Relaxed structures: Fm-3m HoAs(100) on Fm-3m Pd(100)

4 cells of HoAs(100) on 9 of Pd(100), with [01-1] along [011]; the film is strained by +1.4% and +1.4% in the plane and −0.2% along its normal. The learned potential PET-MAD placed the film on the substrate, for up to three pairs of terminations. DFT then relaxed up to 6 Å on each side of the interface, with the rest of the substrate held and the rest of the film rigid, and the same atoms of each slab alone.

The interface (16 As, 16 Ho and 54 Pd atoms), relaxed in r2SCAN+rVV10:
86
Lattice="8.2673 0 0 0 8.2673 0 0 0 34.56" pbc="T T F"
Pd 1.38 1.379 6.93
Pd 4.136 1.379 6.93
Pd 6.891 1.379 6.93
Pd 1.38 4.134 6.93
Pd 4.136 4.134 6.93
Pd 6.891 4.134 6.93
Pd 1.38 6.89 6.93
Pd 4.136 6.89 6.93
Pd 6.891 6.89 6.93
Pd 0.001 0 8.85
Pd 2.757 0 8.85
Pd 5.512 0 8.85
Pd 0.001 2.756 8.85
Pd 2.757 2.756 8.85
Pd 5.512 2.756 8.85
Pd 0.001 5.512 8.85
Pd 2.757 5.512 8.85
Pd 5.512 5.512 8.85
Pd 1.379 1.379 10.782
Pd 4.135 1.379 10.782
Pd 6.891 1.379 10.782
Pd 1.379 4.135 10.782
Pd 4.135 4.135 10.782
Pd 6.891 4.135 10.782
Pd 1.379 6.89 10.782
Pd 4.135 6.89 10.782
Pd 6.891 6.89 10.782
Pd 0.015 0.002 12.721
Pd 5.5 0.002 12.721
Pd 0.014 2.745 12.699
Pd 2.757 2.744 12.72
Pd 5.5 2.745 12.699
Pd 0.014 5.526 12.699
Pd 2.757 5.527 12.721
Pd 5.5 5.526 12.699
Pd 2.757 0.002 12.755
Pd 6.892 4.136 14.54
Pd 6.891 1.349 14.657
Pd 1.383 1.377 14.719
Pd 4.133 1.377 14.719
Pd 1.411 4.136 14.658
Pd 4.105 4.136 14.657
Pd 1.383 6.894 14.719
Pd 4.133 6.894 14.719
Pd 6.891 6.922 14.658
Pd 5.54 2.784 16.552
Pd 8.243 2.784 16.553
Pd 5.54 5.488 16.553
Pd 8.244 5.488 16.554
Pd 2.758 0.002 16.702
Pd 0.012 0.003 16.756
Pd 5.504 0.003 16.757
Pd 2.758 2.748 16.757
Pd 2.758 5.524 16.756
As 6.894 4.142 18.481
As 6.894 0.008 18.89
As 2.761 4.141 18.89
Ho 0.75 2.02 18.977
Ho 4.773 2.02 18.977
Ho 0.751 6.266 18.976
Ho 4.771 6.265 18.976
As 2.762 0.01 19.082
Ho 2.762 0.01 21.844
Ho 6.895 0.009 21.762
As 0.682 2.09 21.812
As 4.842 2.09 21.812
Ho 2.761 4.143 21.762
Ho 6.895 4.143 21.764
As 0.682 6.197 21.812
As 4.841 6.197 21.812
As 2.76 0.009 24.637
As 6.894 0.009 24.637
As 2.76 4.143 24.637
As 6.894 4.143 24.637
Ho 0.697 2.077 24.666
Ho 4.83 2.077 24.666
Ho 0.697 6.21 24.666
Ho 4.83 6.21 24.666
Ho 2.76 0.012 27.457
Ho 6.894 0.012 27.457
Ho 2.76 4.146 27.457
Ho 6.894 4.146 27.457
As 0.696 2.077 27.596
As 4.829 2.077 27.596
As 0.696 6.211 27.596
As 4.829 6.211 27.596

The strained slab of Fm-3m HoAs(100) alone (16 As and 16 Ho atoms), relaxed in r2SCAN+rVV10:
32
Lattice="8.2673 0 0 0 8.2673 0 0 0 22.4" pbc="T T F"
As 2.765 0.014 6.846
As 6.899 0.014 6.846
As 2.765 4.148 6.846
As 6.899 4.148 6.846
Ho 0.698 2.081 7.008
Ho 4.832 2.081 7.008
Ho 0.698 6.215 7.008
Ho 4.832 6.215 7.008
Ho 2.766 0.013 9.754
Ho 6.899 0.013 9.754
As 0.699 2.08 9.799
As 4.832 2.08 9.799
Ho 2.766 4.147 9.754
Ho 6.899 4.147 9.754
As 0.699 6.213 9.799
As 4.832 6.213 9.799
As 2.765 0.01 12.634
As 6.899 0.01 12.634
As 2.765 4.144 12.634
As 6.899 4.144 12.634
Ho 0.701 2.078 12.663
Ho 4.835 2.078 12.663
Ho 0.701 6.212 12.663
Ho 4.835 6.212 12.663
Ho 2.765 0.013 15.454
Ho 6.899 0.013 15.454
Ho 2.765 4.147 15.454
Ho 6.899 4.147 15.454
As 0.7 2.079 15.593
As 4.834 2.079 15.593
As 0.7 6.212 15.593
As 4.834 6.212 15.593
